Relaxed structures: P-4m2 Ga2AsP(100) [zincblende (110)] on C2/c Ba2ZnO3(001)

3 cells of Ga2AsP(100) on 2 of Ba2ZnO3(001), with [001] along [100]; the film is strained by +4.3% and −3.5% in the plane and −0.8% along its normal. The learned potential PET-MAD placed the film on the substrate, for up to three pairs of terminations. DFT then relaxed up to 6 Å on each side of the interface, with the rest of the substrate held and the rest of the film rigid, and the same atoms of each slab alone.

The interface (18 As, 24 Ba, 36 Ga, 36 O, 18 P and 12 Zn atoms), relaxed in r2SCAN+rVV10:
144
Lattice="5.8028 0 0 0 11.3282 0 0 0 56" pbc="T T F"
O 0.705 4.355 7.491
O 3.606 10.02 7.491
Ba 3.178 4.28 7.806
Ba 0.277 9.944 7.806
O 2.915 1.947 8.655
O 0.014 7.611 8.655
Zn 3.253 0.021 8.824
Zn 0.351 5.685 8.824
Ba 0.329 2.322 8.866
Ba 3.23 7.986 8.866
O 2.006 5.615 9.95
O 4.907 11.279 9.95
O 4.865 4.572 9.983
O 1.963 10.236 9.983
Zn 3.605 5.649 11.068
Zn 0.703 11.313 11.068
Ba 3.586 2.306 11.253
Ba 0.684 7.97 11.253
O 0.956 1.919 11.466
O 3.857 7.583 11.466
Ba 0.692 4.479 12.175
Ba 3.593 10.143 12.175
O 3.439 4.546 12.71
O 0.537 10.21 12.71
O 3.748 1.118 13.572
O 0.846 6.782 13.572
Ba 0.7 1.177 14.084
Ba 3.602 6.841 14.084
O 0.402 3.725 14.807
O 3.303 9.389 14.807
Ba 3.605 3.339 15.055
Ba 0.704 9.003 15.055
Zn 0.693 5.641 15.188
Zn 3.594 11.305 15.188
O 2.332 1.077 16.275
O 2.332 5.631 16.275
O 5.234 6.741 16.275
O 5.234 11.295 16.275
Zn 3.972 5.641 17.361
Zn 1.07 11.305 17.361
Ba 1.06 3.339 17.494
Ba 3.961 9.003 17.494
O 4.263 3.725 17.742
O 1.361 9.389 17.742
Ba 3.964 1.177 18.465
Ba 1.063 6.841 18.465
O 0.917 1.118 18.977
O 3.818 6.782 18.977
O 1.226 4.546 19.839
O 4.127 10.21 19.839
Ba 3.871 4.482 20.354
Ba 1.143 10.163 20.378
O 0.853 7.621 21.04
O 3.779 1.872 21.064
Ba 0.924 2.343 21.239
Ba 4.04 7.986 21.279
Zn 0.992 5.69 21.469
Zn 4.03 11.301 21.52
O 5.427 4.657 22.459
O 2.542 5.721 22.684
O 2.753 10.267 22.682
O 5.658 11.108 22.653
O 1.639 2.066 23.625
Zn 1.532 0.172 23.67
Ba 4.127 2.402 23.703
Zn 4.231 5.795 23.695
Ba 1.499 7.975 23.704
O 4.75 7.639 23.776
Ba 1.1 4.374 24.689
Ba 4.558 9.963 24.722
O 4.253 4.553 25.196
O 1.442 10.268 25.435
Ga 3.74 1.086 26.689
P 2.097 6.585 26.825
P 2.163 10.489 26.905
Ga 3.553 4.655 26.952
P 2.154 2.776 27.055
Ga 3.184 8.45 27.477
As 5.012 0.969 28.833
As 5.095 4.681 28.833
Ga 0.798 6.544 28.844
Ga 0.825 2.788 28.92
As 5.117 8.484 28.862
Ga 0.735 10.467 28.86
Ga 3.596 0.943 30.795
Ga 3.601 4.713 30.782
P 2.168 6.599 30.796
Ga 3.577 8.489 30.82
P 2.167 10.382 30.776
P 2.179 2.827 30.855
As 5.073 0.941 32.742
Ga 0.785 2.832 32.741
As 5.073 4.716 32.742
Ga 0.785 6.608 32.741
As 5.073 8.493 32.742
Ga 0.785 10.384 32.741
Ga 3.594 0.92 34.682
P 2.171 2.812 34.68
Ga 3.594 4.696 34.682
P 2.171 6.588 34.68
Ga 3.594 8.472 34.682
P 2.171 10.364 34.68
As 5.073 0.941 36.621
Ga 0.785 2.832 36.62
As 5.073 4.716 36.621
Ga 0.785 6.608 36.62
As 5.073 8.493 36.621
Ga 0.785 10.384 36.62
Ga 3.594 0.92 38.561
P 2.171 2.812 38.559
Ga 3.594 4.696 38.561
P 2.171 6.588 38.559
Ga 3.594 8.472 38.561
P 2.171 10.364 38.559
As 5.073 0.941 40.501
Ga 0.785 2.832 40.499
As 5.073 4.716 40.501
Ga 0.785 6.608 40.499
As 5.073 8.493 40.501
Ga 0.785 10.384 40.499
Ga 3.594 0.92 42.44
P 2.171 2.812 42.439
Ga 3.594 4.696 42.44
P 2.171 6.588 42.439
Ga 3.594 8.472 42.44
P 2.171 10.364 42.439
As 5.04 0.923 44.405
Ga 0.767 2.811 44.351
As 5.04 4.699 44.405
Ga 0.767 6.587 44.351
As 5.04 8.475 44.405
Ga 0.767 10.363 44.351
P 2.182 2.809 46.283
P 2.182 6.585 46.283
P 2.182 10.361 46.283
Ga 3.603 0.921 46.431
Ga 3.603 4.697 46.431
Ga 3.603 8.473 46.431
Ga 0.375 2.81 47.764
Ga 0.375 6.586 47.764
Ga 0.375 10.362 47.764
As 4.935 0.923 48.515
As 4.935 4.699 48.515
As 4.935 8.475 48.515

The strained slab of P-4m2 Ga2AsP(100) [zincblende (110)] alone (18 As, 36 Ga and 18 P atoms), relaxed in r2SCAN+rVV10:
72
Lattice="5.8028 0 0 0 11.3282 0 0 0 35.84" pbc="T T F"
P 2.042 2.777 7.056
P 2.042 6.553 7.056
P 2.042 10.329 7.056
Ga 3.23 0.889 7.614
Ga 3.23 4.665 7.614
Ga 3.23 8.441 7.613
As 5.1 0.894 9.126
Ga 0.812 2.782 9.09
As 5.1 4.67 9.126
Ga 0.812 6.558 9.09
As 5.1 8.446 9.126
Ga 0.812 10.334 9.09
Ga 3.601 0.895 11.082
P 2.172 2.784 11.073
Ga 3.601 4.671 11.082
P 2.172 6.56 11.073
Ga 3.601 8.447 11.082
P 2.172 10.336 11.073
As 5.088 0.898 13.011
Ga 0.799 2.79 13.01
As 5.088 4.674 13.011
Ga 0.799 6.566 13.01
As 5.088 8.45 13.011
Ga 0.799 10.342 13.01
P 2.185 2.77 14.949
P 2.185 6.546 14.949
P 2.185 10.322 14.949
Ga 3.608 0.878 14.951
Ga 3.608 4.654 14.951
Ga 3.608 8.43 14.951
As 5.088 0.898 16.89
Ga 0.799 2.79 16.889
As 5.088 4.674 16.89
Ga 0.799 6.566 16.889
As 5.088 8.45 16.89
Ga 0.799 10.342 16.889
Ga 3.608 0.878 18.83
P 2.185 2.77 18.828
Ga 3.608 4.654 18.83
P 2.185 6.546 18.828
Ga 3.608 8.43 18.83
P 2.185 10.322 18.828
As 5.088 0.898 20.77
Ga 0.799 2.79 20.768
As 5.088 4.674 20.77
Ga 0.799 6.566 20.768
As 5.088 8.45 20.77
Ga 0.799 10.342 20.768
Ga 3.608 0.878 22.709
P 2.185 2.77 22.708
Ga 3.608 4.654 22.709
P 2.185 6.546 22.708
Ga 3.608 8.43 22.709
P 2.185 10.322 22.708
Ga 0.781 2.769 24.62
Ga 0.781 6.545 24.62
Ga 0.781 10.321 24.62
As 5.055 0.881 24.674
As 5.055 4.657 24.674
As 5.055 8.433 24.674
P 2.196 2.767 26.552
P 2.196 6.543 26.552
P 2.196 10.319 26.552
Ga 3.618 0.879 26.7
Ga 3.618 4.655 26.7
Ga 3.618 8.431 26.7
Ga 0.389 2.768 28.033
Ga 0.389 6.544 28.033
Ga 0.389 10.32 28.033
As 4.949 0.881 28.784
As 4.949 4.657 28.784
As 4.949 8.433 28.784

The interface (18 As, 24 Ba, 36 Ga, 36 O, 18 P and 12 Zn atoms), relaxed in r2SCAN+rVV10:
144
Lattice="5.8028 0 0 0 11.3282 0 0 0 56" pbc="T T F"
O 0.705 4.355 7.504
O 3.606 10.02 7.504
Ba 3.178 4.28 7.819
Ba 0.277 9.944 7.819
O 2.915 1.947 8.667
O 0.014 7.611 8.667
Zn 3.253 0.021 8.836
Zn 0.351 5.685 8.836
Ba 0.329 2.322 8.878
Ba 3.23 7.986 8.878
O 4.865 4.572 9.996
O 2.006 5.615 9.962
O 1.963 10.236 9.996
O 4.907 11.279 9.962
Zn 3.605 5.649 11.081
Zn 0.703 11.313 11.081
Ba 3.586 2.306 11.266
Ba 0.684 7.97 11.266
O 0.956 1.919 11.478
O 3.857 7.583 11.478
Ba 0.692 4.479 12.188
Ba 3.593 10.143 12.188
O 3.439 4.546 12.723
O 0.537 10.21 12.723
O 3.748 1.118 13.585
O 0.846 6.782 13.585
Ba 0.7 1.177 14.097
Ba 3.602 6.841 14.097
O 0.402 3.725 14.82
O 3.303 9.389 14.82
Ba 3.605 3.339 15.068
Ba 0.704 9.003 15.068
Zn 0.693 5.641 15.2
Zn 3.594 11.305 15.2
O 2.332 1.077 16.287
O 2.332 5.631 16.287
O 5.234 6.741 16.287
O 5.234 11.295 16.287
Zn 3.972 5.641 17.374
Zn 1.07 11.305 17.374
Ba 1.06 3.339 17.507
Ba 3.961 9.003 17.507
O 4.263 3.725 17.755
O 1.361 9.389 17.755
Ba 3.964 1.177 18.477
Ba 1.063 6.841 18.477
O 0.917 1.118 18.99
O 3.818 6.782 18.99
O 1.226 4.546 19.852
O 4.127 10.21 19.852
Ba 4.015 4.499 20.389
Ba 0.978 10.143 20.373
O 3.742 1.946 21.049
O 0.884 7.554 21.081
Ba 1.114 2.318 21.287
Ba 3.839 7.998 21.258
Zn 3.896 0.018 21.484
Zn 1.101 5.65 21.523
O 2.529 10.314 22.491
O 5.619 4.605 22.643
O 5.454 0.04 22.699
O 2.705 5.468 22.69
O 4.572 7.71 23.634
Zn 1.333 0.129 23.733
Ba 4.367 2.334 23.696
Zn 4.387 5.815 23.704
O 1.829 1.984 23.787
Ba 1.247 8.045 23.758
Ba 1.558 4.29 24.714
Ba 4.04 10.044 24.668
O 4.417 4.56 25.337
O 1.417 10.235 25.263
As 4.99 0.973 26.832
Ga 1.118 6.796 26.858
As 5.047 4.941 27.036
Ga 0.701 10.325 27.027
As 5.058 8.377 27.056
Ga 0.307 2.841 27.677
Ga 3.592 0.893 28.888
P 2.18 10.361 28.909
P 2.179 2.808 29.024
Ga 3.466 4.785 28.974
P 2.116 6.653 29.034
Ga 3.637 8.473 28.966
As 5.047 0.932 30.876
As 5.056 4.729 30.864
Ga 0.757 6.639 30.936
As 5.061 8.527 30.939
Ga 0.807 10.393 30.877
Ga 0.75 2.825 30.964
Ga 3.585 0.946 32.852
P 2.163 2.839 32.85
Ga 3.585 4.722 32.852
P 2.163 6.615 32.85
Ga 3.585 8.498 32.852
P 2.163 10.391 32.85
As 5.065 0.967 34.791
Ga 0.777 2.858 34.79
As 5.065 4.743 34.791
Ga 0.777 6.634 34.79
As 5.065 8.519 34.791
Ga 0.777 10.41 34.79
Ga 3.585 0.946 36.731
P 2.163 2.839 36.729
Ga 3.585 4.722 36.731
P 2.163 6.615 36.729
Ga 3.585 8.498 36.731
P 2.163 10.391 36.729
As 5.065 0.967 38.671
Ga 0.777 2.858 38.67
As 5.065 4.743 38.671
Ga 0.777 6.634 38.67
As 5.065 8.519 38.671
Ga 0.777 10.41 38.67
Ga 3.585 0.946 40.611
P 2.163 2.839 40.609
Ga 3.585 4.722 40.611
P 2.163 6.615 40.609
Ga 3.585 8.498 40.611
P 2.163 10.391 40.609
As 5.065 0.967 42.55
Ga 0.777 2.858 42.549
As 5.065 4.743 42.55
Ga 0.777 6.634 42.549
As 5.065 8.519 42.55
Ga 0.777 10.41 42.549
Ga 3.578 0.961 44.479
P 2.148 2.849 44.487
Ga 3.578 4.737 44.479
P 2.148 6.625 44.487
Ga 3.578 8.513 44.479
P 2.148 10.401 44.487
As 5.08 0.961 46.431
As 5.08 4.737 46.431
As 5.08 8.513 46.431
Ga 0.788 2.848 46.471
Ga 0.788 6.624 46.471
Ga 0.788 10.4 46.471
Ga 3.21 0.961 47.941
Ga 3.21 4.737 47.941
Ga 3.21 8.513 47.941
P 2.023 2.849 48.498
P 2.023 6.625 48.498
P 2.023 10.401 48.498

The strained slab of P-4m2 Ga2AsP(100) [zincblende (110)] alone (18 As, 36 Ga and 18 P atoms), relaxed in r2SCAN+rVV10:
72
Lattice="5.8028 0 0 0 11.3282 0 0 0 35.84" pbc="T T F"
As 4.923 0.924 7.06
As 4.922 4.7 7.06
As 4.922 8.476 7.061
Ga 0.353 2.812 7.82
Ga 0.352 6.588 7.82
Ga 0.352 10.364 7.82
Ga 3.59 0.927 9.143
Ga 3.59 4.704 9.144
Ga 3.59 8.479 9.144
P 2.17 2.816 9.282
P 2.169 6.591 9.282
P 2.17 10.368 9.282
As 5.032 0.93 11.163
Ga 0.761 2.818 11.223
As 5.032 4.706 11.163
Ga 0.76 6.594 11.223
As 5.032 8.482 11.163
Ga 0.761 10.37 11.223
Ga 3.581 0.923 13.135
P 2.158 2.816 13.133
Ga 3.581 4.699 13.135
P 2.158 6.592 13.133
Ga 3.581 8.475 13.135
P 2.158 10.368 13.133
As 5.061 0.944 15.074
Ga 0.772 2.835 15.073
As 5.061 4.72 15.074
Ga 0.772 6.611 15.073
As 5.061 8.496 15.074
Ga 0.772 10.387 15.073
Ga 3.581 0.923 17.014
P 2.158 2.816 17.012
Ga 3.581 4.699 17.014
P 2.158 6.592 17.012
Ga 3.581 8.475 17.014
P 2.158 10.368 17.012
As 5.061 0.944 18.954
Ga 0.772 2.835 18.953
As 5.061 4.72 18.954
Ga 0.772 6.611 18.953
As 5.061 8.496 18.954
Ga 0.772 10.387 18.953
Ga 3.581 0.923 20.893
P 2.158 2.816 20.892
Ga 3.581 4.699 20.893
P 2.158 6.592 20.892
Ga 3.581 8.475 20.893
P 2.158 10.368 20.892
As 5.061 0.944 22.833
Ga 0.772 2.835 22.832
As 5.061 4.72 22.833
Ga 0.772 6.611 22.832
As 5.061 8.496 22.833
Ga 0.772 10.387 22.832
Ga 3.574 0.937 24.762
P 2.144 2.826 24.77
Ga 3.574 4.713 24.762
P 2.144 6.602 24.77
Ga 3.574 8.489 24.762
P 2.144 10.378 24.77
As 5.075 0.938 26.714
As 5.075 4.714 26.714
As 5.075 8.49 26.714
Ga 0.784 2.825 26.754
Ga 0.784 6.601 26.754
Ga 0.784 10.377 26.754
Ga 3.206 0.938 28.224
Ga 3.206 4.714 28.224
Ga 3.206 8.49 28.224
P 2.019 2.826 28.781
P 2.019 6.602 28.781
P 2.019 10.378 28.781
